Relaxed surfaces of Ga2TeS (Pnnm)

Miller indices refer to the conventional cell with roughly a = 6.7 Å, b = 16.3 Å, c = 3.9 Å. A slab's termination, or an adsorbate's site, needn't be the most stable one. Unless it was free, the lattice is the bulk crystal's, which may come from another functional.

A (010) slab (8 Ga, 4 S and 4 Te atoms), relaxed in r2SCAN+rVV10:
16
Lattice="3.8476 0 0 0 6.5629 0 0 0 27.6939" pbc="T T F"
Te 1.924 5.054 7.14
S 0 1.768 7.568
Ga 1.924 2.797 8.53
Ga 0 6.202 8.508
Ga 0 6.086 10.935
Ga 1.924 2.909 10.96
S 1.924 5.049 11.888
Te 0 1.771 12.338
Te 0 4.792 15.356
S 1.924 1.514 15.806
Ga 1.924 3.654 16.734
Ga 0 0.477 16.759
Ga 0 0.361 19.185
Ga 1.924 3.766 19.164
S 0 4.795 20.126
Te 1.924 1.509 20.554
